Relaxed structures from a DFT study of interstitial H in amorphous In-Ga-Zn oxide (In:Ga:Zn = 5:1:3)

They can include metastable forms and reference structures, such as a clean host or a free molecule. Learned potentials proposed many of the starting structures, and made any amorphous part.

A periodic cell (Ga8HIn40O96Zn24, charge +1), relaxed in r2SCAN:
169
Lattice="12.8931 0 0 0 12.8931 0 0 0 12.8931" pbc="T T T"
O 7.635 3.104 0.126
O 4.142 10.036 0.168
O 7.256 10.755 0.205
Zn 9.251 1.952 0.363
O 5.817 7.895 0.367
O 12.019 8.413 0.528
In 1.427 4.73 0.689
In 6.249 1.62 0.852
O 4.294 2.633 0.941
O 8.975 8.48 0.931
O 12.422 2.977 1.017
O 3.266 5.855 0.977
In 3.799 7.895 1.18
O 8.267 0.629 1.395
Zn 0.577 7.682 1.44
O 9.575 5.61 1.532
O 12.675 5.801 1.628
Zn 7.099 8.871 1.648
Zn 1.018 11.784 1.6
O 6.161 5.38 1.673
In 10.829 9.785 1.731
Zn 4.505 11.212 1.691
O 5.489 12.851 1.83
In 7.949 4.233 1.913
Zn 2.853 1.839 2.024
O 1.255 0.77 2.077
O 9.657 2.896 2.08
In 7.491 11.69 2.119
In 4.333 4.41 2.167
In 11.179 4.365 2.298
Ga 9.364 7.231 2.268
Ga 12.592 1.714 2.383
O 2.271 3.705 2.355
O 2.026 8.104 2.531
O 5.987 10.203 2.596
O 12.567 10.756 2.598
O 2.723 11.193 2.566
O 11.267 0.506 2.751
O 9.269 10.681 2.844
O 6.488 2.73 2.903
O 4.667 7.847 3.113
O 7.839 7.778 3.212
In 9.261 1.141 3.336
O 10.665 8.098 3.254
In 6.21 6.502 3.597
Zn 5.683 0.924 3.697
O 3.765 1.446 3.745
O 12.438 3.035 3.709
In 1.482 9.811 3.732
O 7.387 0.034 3.941
Zn 1.209 4.131 3.864
O 7.764 5.067 3.912
O 4.459 5.292 4.151
O 10.737 5.355 4.188
In 2.924 6.998 4.234
In 2.902 12.47 4.249
Zn 9.139 9.252 4.263
In 11.743 11.984 4.274
In 5.165 9.571 4.449
O 1.132 5.898 4.531
In 12.146 6.866 4.474
O 0.173 8.673 4.77
In 7.127 3.269 4.911
O 1.024 11.6 4.88
O 9.133 2.546 4.967
O 3.104 9.062 4.968
Zn 8.897 6.032 5.108
O 4.584 11.502 5.063
O 9.787 12.776 5.078
O 7.338 9.947 5.181
O 10.749 10.281 5.357
Zn 10.435 3.934 5.474
Zn 0.065 2.369 5.646
O 1.728 3.288 5.583
O 5.932 7.631 5.633
In 3.65 2.358 5.71
In 7.893 11.896 5.672
O 12.244 0.592 5.842
O 5.77 1.876 5.792
O 8.915 7.785 5.961
H 10.235 10.809 6
O 2.866 0.478 6.194
O 6.729 4.668 6.409
O 3.099 6.654 6.387
In 5.03 5.864 6.514
Ga 7.309 8.602 6.462
Zn 2.024 4.988 6.635
O 11.834 7.046 6.604
In 12.225 9.213 6.555
In 10.254 1.196 6.665
O 11.513 3.014 6.822
O 9.484 5.083 6.776
Zn 2.897 8.586 6.86
In 0.97 12.539 6.878
O 3.88 3.993 6.98
In 4.232 11.83 7.157
O 6.443 12.116 7.188
O 9.116 11.566 7.468
O 12.496 11.053 7.621
O 8.536 1.995 7.683
In 9.946 7.032 7.71
O 1.145 8.648 7.724
O 4.298 9.7 7.676
In 6.454 1.309 7.79
In 7.973 4.312 8.044
Zn 11.888 4.238 8.218
O 0.863 5.103 8.223
O 7.318 9.173 8.186
O 2.31 11.604 8.209
O 1.086 1.248 8.331
O 10.93 8.842 8.364
In 0.017 7.029 8.525
O 4.578 0.602 8.555
O 5.208 5.743 8.632
Ga 4.626 3.986 8.675
In 10.673 10.927 8.689
O 10.925 0.723 8.826
In 7.483 11.217 8.895
O 6.256 3.168 8.963
O 8.358 6.325 8.993
Zn 2.836 1.183 9.114
O 11.187 5.817 9.075
In 1.058 10.217 9.159
Ga 12.546 1.429 9.366
Ga 4.423 9.67 9.471
O 7.272 0.357 9.634
Zn 7.202 7.796 9.581
In 9.075 1.396 9.737
O 3.262 3.239 9.663
O 12.509 3.214 9.901
O 8.743 3.546 9.993
In 1.516 4.425 10.175
O 2.621 6.284 10.223
O 5.608 10.994 10.197
Zn 4.529 6.37 10.32
O 0.339 8.23 10.305
O 5.253 8.204 10.307
O 12.183 10.787 10.349
O 9.401 11.548 10.314
Zn 5.324 0.201 10.435
O 2.786 9.86 10.384
In 9.678 5.431 10.597
O 3.248 0.752 11.049
In 6.9 3.667 11.112
O 7.858 8.966 11.054
O 12.768 0.781 11.191
Ga 1.549 7.247 11.314
In 11.598 9.021 11.45
O 5.107 4.753 11.486
O 10.44 7.28 11.478
In 11.13 12.313 11.474
O 5.755 1.78 11.604
Zn 1.64 0.119 11.674
O 10.186 1.367 11.673
In 3.834 2.771 11.738
O 7.776 5.808 11.71
In 11.925 2.818 11.911
O 0.535 5.797 11.869
In 5.962 9.584 11.914
Zn 8.754 10.526 11.933
O 1.797 3.358 12.019
O 10.777 4.498 12.114
Zn 8.606 7.537 12.195
Ga 2.528 10.06 12.191
O 1.354 11.386 12.621
Zn 6.088 6.029 12.721
Zn 11.603 6.195 12.736
O 2.073 8.309 12.711
O 10.606 10.681 12.657

A periodic cell (Ga8HIn40O96Zn24, charge +1), relaxed in HSE06:
169
Lattice="12.8931 0 0 0 12.8931 0 0 0 12.8931" pbc="T T T"
O 7.626 3.105 0.141
O 4.148 10.037 0.168
O 7.253 10.729 0.229
Zn 9.232 1.936 0.378
O 5.808 7.893 0.373
O 12.051 8.487 0.556
In 1.43 4.737 0.673
In 6.247 1.631 0.872
O 8.99 8.476 0.932
O 4.311 2.652 0.958
O 12.365 2.966 0.98
O 3.244 5.884 0.974
In 3.795 7.912 1.18
O 8.264 0.621 1.418
Zn 0.581 7.664 1.438
O 9.56 5.595 1.555
O 12.657 5.788 1.566
Zn 7.105 8.882 1.648
Zn 1.026 11.791 1.618
O 6.158 5.356 1.677
In 10.838 9.808 1.743
Zn 4.507 11.215 1.697
O 5.501 12.858 1.833
In 7.948 4.216 1.939
O 1.235 0.801 1.993
Zn 2.854 1.849 2.045
O 9.656 2.893 2.09
In 4.302 4.45 2.137
In 7.485 11.691 2.131
O 2.265 3.718 2.335
In 11.172 4.366 2.298
Ga 9.368 7.232 2.259
Ga 12.575 1.72 2.351
O 2.029 8.143 2.518
O 5.983 10.21 2.616
O 12.559 10.785 2.624
O 2.728 11.212 2.596
O 11.262 0.524 2.792
O 9.257 10.668 2.83
O 6.543 2.696 2.926
O 4.664 7.85 3.108
O 7.835 7.759 3.199
O 10.661 8.095 3.252
In 9.252 1.144 3.352
In 6.198 6.501 3.577
Zn 5.701 0.929 3.703
O 12.456 3.044 3.676
In 1.475 9.818 3.741
O 3.756 1.42 3.76
Zn 1.218 4.148 3.86
O 7.734 5.066 3.922
O 7.399 0.012 3.957
O 4.445 5.307 4.117
O 10.745 5.36 4.181
In 2.917 7.008 4.217
Zn 9.135 9.253 4.254
In 11.752 12.006 4.297
In 2.925 12.447 4.291
O 1.115 5.945 4.418
In 12.138 6.882 4.475
In 5.162 9.56 4.45
O 0.158 8.689 4.767
In 7.129 3.267 4.925
O 1.035 11.609 4.889
O 9.126 2.553 4.965
O 3.098 9.049 4.964
Zn 8.889 6.046 5.082
O 4.574 11.465 5.105
O 9.788 12.796 5.112
O 7.341 9.949 5.185
O 10.763 10.304 5.358
Zn 10.416 3.95 5.478
Zn 0.054 2.384 5.612
O 1.731 3.305 5.579
O 5.932 7.628 5.632
In 3.643 2.344 5.71
In 7.907 11.887 5.686
O 5.763 1.88 5.795
O 12.26 0.599 5.857
O 8.908 7.788 5.959
H 10.246 10.819 6.003
O 2.871 0.478 6.214
O 6.699 4.647 6.417
O 3.094 6.631 6.363
In 5.025 5.864 6.501
Ga 7.307 8.606 6.458
In 12.224 9.211 6.55
O 11.836 7.037 6.591
In 10.266 1.222 6.671
Zn 2.058 4.958 6.691
O 11.515 3.033 6.808
O 9.442 5.087 6.76
Zn 2.893 8.575 6.859
In 0.968 12.529 6.888
O 3.884 3.971 6.977
In 4.23 11.814 7.181
O 6.451 12.125 7.187
O 9.114 11.518 7.475
O 12.483 11.039 7.63
O 8.529 1.993 7.672
In 9.944 7.011 7.68
O 1.13 8.632 7.725
O 4.291 9.69 7.696
In 6.45 1.304 7.787
In 7.949 4.324 8.042
Zn 11.921 4.224 8.237
O 7.309 9.182 8.178
O 2.298 11.557 8.17
O 0.871 5.12 8.255
O 10.934 8.808 8.332
O 1.092 1.201 8.366
In 12.88 7.035 8.527
O 4.584 0.581 8.567
O 5.199 5.734 8.61
Ga 4.637 3.978 8.667
In 10.66 10.863 8.687
O 10.91 0.774 8.824
In 7.483 11.222 8.885
O 6.256 3.156 8.959
O 8.362 6.333 8.978
Zn 2.852 1.203 9.14
O 11.172 5.809 9.051
In 1.053 10.201 9.149
Ga 12.547 1.419 9.378
Ga 4.425 9.668 9.487
O 7.29 0.356 9.627
Zn 7.214 7.819 9.579
In 9.064 1.424 9.717
O 3.276 3.248 9.667
O 12.539 3.201 9.918
O 8.717 3.559 9.981
In 1.537 4.432 10.196
O 2.639 6.279 10.23
O 5.622 10.985 10.206
Zn 4.543 6.364 10.306
O 0.338 8.221 10.302
O 5.255 8.206 10.318
O 12.175 10.762 10.345
O 9.404 11.505 10.3
Zn 5.343 0.204 10.44
O 2.781 9.875 10.382
In 9.662 5.453 10.571
O 3.233 0.775 11.073
In 6.907 3.662 11.126
O 7.857 8.957 11.071
O 12.733 0.768 11.197
Ga 1.567 7.253 11.298
In 11.102 12.3 11.441
O 5.135 4.753 11.484
O 10.477 7.286 11.481
In 11.632 9.029 11.49
O 5.762 1.781 11.621
Zn 1.622 0.143 11.711
O 10.151 1.354 11.661
In 3.855 2.771 11.748
O 7.794 5.817 11.701
O 0.56 5.796 11.845
In 11.859 2.799 11.89
In 5.968 9.572 11.921
O 1.85 3.385 12.027
Zn 8.755 10.51 11.952
O 10.756 4.495 12.052
Zn 8.639 7.539 12.194
Ga 2.536 10.065 12.19
O 1.382 11.393 12.638
Zn 6.121 6.03 12.732
Zn 11.624 6.148 12.682
O 2.089 8.311 12.69
O 10.608 10.699 12.661

A periodic cell (Ga8In40O96Zn24), relaxed in r2SCAN:
168
Lattice="12.8931 0 0 0 12.8931 0 0 0 12.8931" pbc="T T T"
O 7.641 3.088 0.137
O 4.15 10.036 0.163
O 7.279 10.739 0.233
Zn 9.255 1.925 0.377
O 5.83 7.895 0.384
O 12.023 8.367 0.487
In 1.48 4.749 0.675
In 6.24 1.618 0.867
O 4.282 2.615 0.925
O 12.397 2.913 1.018
O 3.323 5.835 0.973
O 9.018 8.445 0.983
In 3.804 7.889 1.18
O 8.25 0.632 1.419
Zn 0.575 7.679 1.437
O 9.594 5.61 1.55
O 12.724 5.776 1.607
Zn 1.008 11.741 1.591
O 6.171 5.365 1.656
Zn 7.151 8.885 1.67
In 10.831 9.743 1.726
Zn 4.508 11.198 1.701
O 5.49 12.84 1.836
In 7.976 4.243 1.899
O 1.26 0.737 2.006
Zn 2.843 1.822 2.013
O 9.66 2.882 2.083
In 4.369 4.364 2.192
In 7.505 11.686 2.156
In 11.217 4.335 2.274
Ga 12.583 1.636 2.375
O 2.294 3.699 2.35
Ga 9.365 7.198 2.367
O 2.029 8.087 2.519
O 5.993 10.198 2.603
O 12.59 10.687 2.578
O 2.725 11.176 2.56
O 11.261 0.438 2.774
O 9.29 10.681 2.841
O 6.41 2.746 2.889
O 4.65 7.853 3.116
O 7.825 7.781 3.234
O 10.708 8.072 3.273
In 9.265 1.151 3.357
In 6.199 6.517 3.543
Zn 5.668 0.87 3.718
O 3.754 1.43 3.744
O 12.486 2.95 3.692
In 1.457 9.802 3.726
Zn 1.206 4.089 3.853
O 7.755 5.066 3.893
O 7.384 0.024 3.978
O 10.871 5.271 4.138
O 4.486 5.298 4.162
In 2.907 7.021 4.243
In 2.888 12.45 4.248
In 11.649 11.896 4.339
Zn 9.316 9.322 4.374
In 12.155 6.828 4.504
In 5.185 9.581 4.458
O 1.171 5.839 4.579
O 0.312 8.555 4.827
In 7.083 3.271 4.879
O 1.024 11.588 4.88
O 9.082 2.588 4.963
O 3.125 9.093 4.957
O 4.599 11.525 5.047
O 9.778 12.849 5.088
O 7.37 9.961 5.194
O 10.776 10.259 5.333
Zn 10.387 3.981 5.449
Zn 8.461 5.952 5.428
Zn 0.031 2.351 5.624
O 1.715 3.26 5.597
O 5.929 7.667 5.647
In 3.628 2.355 5.71
In 8 11.869 5.708
O 5.756 1.922 5.814
O 12.232 0.573 5.873
O 8.851 7.739 6.044
O 2.873 0.469 6.197
O 6.836 4.805 6.363
O 3.098 6.684 6.39
In 5.023 5.889 6.496
Ga 7.296 8.651 6.492
In 12.171 9.25 6.49
Zn 1.991 5.017 6.569
O 11.811 7.061 6.617
In 10.258 1.197 6.708
O 11.488 3.029 6.799
O 9.511 5.062 6.848
Zn 2.878 8.623 6.842
O 3.907 4.015 6.945
In 0.969 12.538 6.874
In 4.247 11.838 7.148
O 6.445 12.124 7.178
O 12.514 11.059 7.634
O 9.081 11.807 7.583
O 8.532 2.029 7.71
In 9.955 7.045 7.748
O 1.131 8.675 7.702
O 4.307 9.712 7.674
In 6.464 1.305 7.788
In 7.983 4.279 8.082
Zn 11.881 4.253 8.192
O 0.864 5.115 8.196
O 7.341 9.228 8.219
O 2.323 11.63 8.225
O 1.09 1.261 8.326
O 10.914 8.859 8.393
In 0.028 7.051 8.494
O 4.585 0.611 8.558
O 5.209 5.75 8.61
In 10.649 10.945 8.611
Ga 4.614 3.999 8.658
O 10.936 0.757 8.855
O 6.253 3.187 8.938
In 7.468 11.268 8.928
O 8.356 6.321 9.02
Zn 2.831 1.151 9.107
O 11.206 5.823 9.091
In 1.047 10.228 9.143
Ga 12.562 1.446 9.372
Ga 4.432 9.681 9.471
O 3.258 3.246 9.647
Zn 7.239 7.823 9.598
O 7.248 0.394 9.67
In 9.076 1.381 9.755
O 12.515 3.231 9.899
O 8.744 3.537 10.032
In 1.51 4.44 10.156
O 2.632 6.293 10.202
O 5.606 11.005 10.22
Zn 4.54 6.384 10.298
O 0.344 8.236 10.289
O 5.27 8.215 10.304
O 12.168 10.79 10.327
O 9.397 11.545 10.323
Zn 5.307 0.219 10.446
O 2.788 9.85 10.37
In 9.687 5.431 10.611
O 3.251 0.755 11.049
In 6.904 3.67 11.132
O 7.87 8.943 11.102
O 12.778 0.786 11.191
Ga 1.556 7.256 11.291
In 11.582 9.02 11.409
O 5.109 4.762 11.466
O 10.428 7.281 11.466
In 11.137 12.3 11.453
O 5.751 1.801 11.609
Zn 1.645 0.121 11.689
O 10.191 1.355 11.685
In 3.832 2.782 11.725
O 7.787 5.788 11.748
O 0.557 5.8 11.848
In 11.93 2.817 11.911
In 5.976 9.58 11.932
Zn 8.767 10.523 11.942
O 1.8 3.366 12.008
O 10.801 4.51 12.127
Ga 2.54 10.052 12.178
Zn 8.621 7.512 12.254
O 1.362 11.372 12.603
Zn 6.072 6.036 12.716
Zn 11.627 6.22 12.733
O 2.095 8.299 12.696
O 10.624 10.665 12.654

A periodic cell (Ga8In40O96Zn24), relaxed in HSE06:
168
Lattice="12.8931 0 0 0 12.8931 0 0 0 12.8931" pbc="T T T"
O 7.637 3.086 0.155
O 4.155 10.036 0.163
O 7.278 10.71 0.259
Zn 9.239 1.905 0.392
O 5.818 7.891 0.393
O 12.042 8.408 0.506
In 1.479 4.756 0.65
In 6.243 1.627 0.883
O 4.302 2.634 0.942
O 12.334 2.904 0.974
O 3.293 5.865 0.965
O 9.036 8.434 0.992
In 3.797 7.906 1.179
O 8.251 0.618 1.44
Zn 0.58 7.659 1.433
O 9.574 5.588 1.587
O 12.715 5.761 1.555
Zn 1.019 11.741 1.602
O 6.165 5.328 1.655
Zn 7.158 8.894 1.674
In 10.838 9.749 1.737
Zn 4.511 11.2 1.707
O 5.502 12.845 1.833
O 1.239 0.766 1.862
In 7.974 4.215 1.935
Zn 2.843 1.824 2.029
O 9.661 2.871 2.094
In 4.324 4.408 2.153
In 7.503 11.684 2.17
Ga 12.573 1.632 2.324
O 2.283 3.707 2.321
In 11.213 4.327 2.264
Ga 9.359 7.192 2.373
O 2.027 8.114 2.513
O 5.989 10.206 2.625
O 12.589 10.702 2.593
O 2.731 11.197 2.589
O 11.263 0.449 2.806
O 9.281 10.667 2.823
O 6.479 2.702 2.913
O 4.644 7.854 3.11
O 7.799 7.753 3.212
O 10.694 8.066 3.285
In 9.259 1.149 3.373
In 6.177 6.503 3.507
O 12.523 2.935 3.647
Zn 5.69 0.885 3.707
In 1.447 9.81 3.732
O 3.744 1.4 3.754
Zn 1.214 4.104 3.841
O 7.721 5.061 3.91
O 7.396 0.004 3.992
O 10.937 5.249 4.122
O 4.466 5.31 4.12
In 2.903 7.034 4.231
In 2.923 12.418 4.296
Zn 9.332 9.347 4.374
In 11.662 11.921 4.36
O 1.173 5.864 4.532
In 12.158 6.833 4.51
In 5.185 9.564 4.462
O 0.295 8.568 4.821
In 7.086 3.265 4.898
O 3.117 9.085 4.95
O 1.037 11.601 4.884
O 9.078 2.597 4.96
O 4.598 11.481 5.097
O 9.778 12.871 5.122
O 7.394 9.971 5.203
O 10.8 10.279 5.323
Zn 10.365 4.011 5.443
Zn 8.37 5.969 5.462
Zn 0.02 2.362 5.579
O 1.72 3.268 5.583
In 3.622 2.345 5.707
O 5.927 7.678 5.654
In 8.006 11.875 5.728
O 5.75 1.933 5.823
O 12.249 0.58 5.887
O 8.831 7.738 6.061
O 2.885 0.47 6.216
O 6.806 4.8 6.374
O 3.101 6.678 6.37
In 5.015 5.902 6.495
Ga 7.292 8.67 6.498
In 12.168 9.252 6.485
Zn 2.005 5.009 6.579
O 11.812 7.055 6.607
In 10.273 1.238 6.706
O 11.493 3.052 6.775
O 9.468 5.062 6.836
Zn 2.873 8.625 6.842
O 3.909 4.008 6.931
In 0.97 12.53 6.882
In 4.245 11.823 7.177
O 6.447 12.138 7.186
O 12.5 11.053 7.643
O 9.071 11.748 7.596
O 8.523 2.027 7.701
In 9.955 7.026 7.72
O 1.117 8.663 7.702
O 4.308 9.701 7.696
In 6.454 1.302 7.793
In 7.966 4.279 8.084
Zn 11.918 4.241 8.199
O 0.874 5.133 8.213
O 7.322 9.24 8.224
O 2.313 11.569 8.172
O 1.099 1.207 8.366
O 10.913 8.837 8.352
In 0.003 7.056 8.491
O 4.587 0.592 8.579
Ga 4.619 3.993 8.64
O 5.199 5.743 8.595
In 10.638 10.899 8.611
O 10.921 0.809 8.845
O 6.251 3.181 8.927
In 7.462 11.273 8.927
O 8.36 6.326 9.009
Zn 2.848 1.189 9.141
O 11.194 5.816 9.066
In 1.041 10.215 9.132
Ga 12.565 1.433 9.385
Ga 4.436 9.675 9.488
O 3.273 3.255 9.647
Zn 7.253 7.841 9.6
O 7.263 0.393 9.666
In 9.067 1.401 9.737
O 12.543 3.219 9.909
O 8.722 3.545 10.025
In 1.53 4.448 10.164
O 2.648 6.289 10.211
O 5.616 10.995 10.236
Zn 4.552 6.378 10.29
O 0.342 8.228 10.284
O 5.271 8.215 10.322
O 12.165 10.769 10.326
O 9.406 11.515 10.32
O 2.783 9.861 10.365
Zn 5.318 0.221 10.458
In 9.675 5.455 10.584
O 3.233 0.784 11.081
O 7.87 8.935 11.121
O 12.743 0.777 11.199
In 6.914 3.67 11.152
Ga 1.57 7.264 11.276
In 11.615 9.029 11.445
In 11.118 12.287 11.431
O 5.137 4.761 11.469
O 10.46 7.292 11.459
O 5.76 1.804 11.623
O 10.159 1.344 11.673
In 3.856 2.789 11.735
O 7.804 5.798 11.738
Zn 1.625 0.163 11.755
O 0.574 5.804 11.824
In 11.856 2.807 11.882
In 5.981 9.567 11.943
O 1.854 3.4 12.005
Zn 8.771 10.511 11.961
O 10.783 4.52 12.071
Ga 2.549 10.059 12.171
Zn 8.656 7.515 12.257
O 1.386 11.375 12.612
Zn 6.109 6.037 12.728
Zn 11.647 6.195 12.687
O 2.108 8.304 12.678
O 10.631 10.676 12.66

A periodic cell (Ga8HIn40O96Zn24, charge +1), relaxed in r2SCAN:
169
Lattice="12.8931 0 0 0 12.8931 0 0 0 12.8931" pbc="T T T"
O 7.641 3.092 0.128
O 4.147 10.029 0.173
O 7.274 10.737 0.227
Zn 9.259 1.94 0.368
O 5.828 7.893 0.386
O 12.029 8.413 0.538
In 1.464 4.73 0.673
In 6.248 1.613 0.841
O 4.291 2.614 0.924
O 12.422 2.948 1.007
O 3.3 5.84 0.976
O 9.004 8.45 0.985
In 3.8 7.889 1.18
O 8.262 0.63 1.404
Zn 0.58 7.668 1.446
O 9.587 5.609 1.533
O 12.71 5.786 1.592
Zn 1.014 11.751 1.6
O 6.17 5.369 1.656
Zn 7.13 8.882 1.656
In 10.814 9.758 1.749
Zn 4.506 11.198 1.702
O 5.491 12.842 1.822
In 7.969 4.239 1.897
O 1.263 0.744 2.032
Zn 2.85 1.825 2.014
O 9.661 2.889 2.08
In 7.495 11.692 2.135
In 4.358 4.375 2.175
In 11.21 4.347 2.273
Ga 9.365 7.192 2.349
Ga 12.603 1.679 2.365
O 2.289 3.697 2.351
O 2.025 8.098 2.535
O 5.993 10.202 2.61
O 12.56 10.74 2.611
O 2.723 11.177 2.572
O 11.264 0.486 2.747
O 6.439 2.744 2.889
O 9.265 10.682 2.865
O 4.654 7.853 3.115
O 7.826 7.786 3.238
In 9.269 1.147 3.341
O 10.655 8.102 3.302
In 6.196 6.508 3.547
Zn 5.671 0.917 3.674
O 3.761 1.435 3.744
O 12.488 2.984 3.69
In 1.469 9.8 3.74
Zn 1.212 4.129 3.851
O 7.76 5.066 3.894
O 7.38 0.057 3.953
O 10.846 5.303 4.124
O 4.479 5.293 4.153
In 2.921 7 4.237
Zn 9.12 9.241 4.285
In 11.732 11.977 4.285
In 2.902 12.455 4.254
In 12.134 6.851 4.507
In 5.165 9.568 4.456
O 1.147 5.886 4.554
O 0.178 8.655 4.792
In 7.107 3.265 4.885
O 1.022 11.595 4.886
O 9.119 2.568 4.969
O 3.101 9.067 4.971
O 4.59 11.501 5.069
O 9.784 12.794 5.089
O 7.348 9.958 5.204
Zn 10.407 4.005 5.435
Zn 8.461 5.957 5.431
O 10.735 10.276 5.377
Zn 0.056 2.376 5.618
O 1.735 3.286 5.584
O 5.92 7.659 5.644
In 3.642 2.358 5.709
In 7.9 11.911 5.68
O 12.243 0.594 5.842
O 5.772 1.921 5.817
O 8.841 7.751 6.048
H 10.223 10.797 6.028
O 2.872 0.474 6.196
O 6.846 4.801 6.364
O 3.101 6.664 6.392
In 5.031 5.88 6.507
Ga 7.272 8.644 6.511
Zn 2.012 5.002 6.601
O 11.836 7.05 6.632
In 12.225 9.216 6.57
In 10.261 1.245 6.651
O 11.506 3.045 6.78
O 9.519 5.062 6.842
Zn 2.898 8.594 6.862
In 0.968 12.546 6.878
O 3.92 4.008 6.955
In 4.233 11.831 7.162
O 6.443 12.126 7.189
O 9.106 11.547 7.479
O 12.503 11.059 7.629
O 8.536 2 7.697
In 9.964 7.042 7.746
O 1.151 8.656 7.733
O 4.299 9.707 7.684
In 6.454 1.309 7.801
In 7.993 4.278 8.082
Zn 11.882 4.246 8.197
O 0.868 5.097 8.207
O 7.274 9.191 8.239
O 2.311 11.627 8.226
O 1.085 1.258 8.324
O 10.926 8.863 8.378
In 0.042 7.024 8.535
O 4.581 0.602 8.561
O 5.22 5.747 8.62
Ga 4.621 3.996 8.669
In 10.679 10.95 8.699
O 10.927 0.727 8.812
O 6.262 3.184 8.941
In 7.48 11.228 8.906
O 8.368 6.315 9.017
Zn 2.828 1.155 9.113
O 11.208 5.819 9.096
In 1.064 10.225 9.167
Ga 12.546 1.427 9.362
Ga 4.44 9.667 9.479
O 7.269 0.361 9.641
O 3.264 3.236 9.649
Zn 7.225 7.788 9.615
In 9.085 1.372 9.751
O 12.503 3.214 9.889
O 8.75 3.528 10.021
In 1.514 4.422 10.159
O 2.626 6.286 10.198
O 5.613 10.995 10.218
Zn 4.533 6.373 10.307
O 0.347 8.236 10.31
O 5.262 8.201 10.324
O 9.407 11.574 10.329
Zn 5.316 0.194 10.441
O 2.797 9.854 10.384
O 12.186 10.789 10.359
In 9.688 5.428 10.613
O 3.25 0.745 11.049
In 6.906 3.669 11.123
O 7.876 8.947 11.092
O 12.777 0.778 11.185
Ga 1.562 7.244 11.304
O 5.111 4.754 11.472
O 10.451 7.277 11.489
In 11.607 9.019 11.46
In 11.146 12.307 11.501
O 5.759 1.784 11.593
Zn 1.645 0.113 11.688
O 10.199 1.359 11.682
In 3.835 2.766 11.724
O 7.786 5.801 11.73
O 0.553 5.785 11.842
In 11.936 2.816 11.903
In 5.973 9.576 11.93
Zn 8.762 10.526 11.936
O 1.8 3.35 12.006
O 10.787 4.493 12.125
Zn 8.631 7.521 12.246
Ga 2.537 10.05 12.19
O 1.356 11.37 12.618
Zn 6.081 6.036 12.713
Zn 11.627 6.191 12.73
O 2.086 8.296 12.708
O 10.609 10.671 12.671
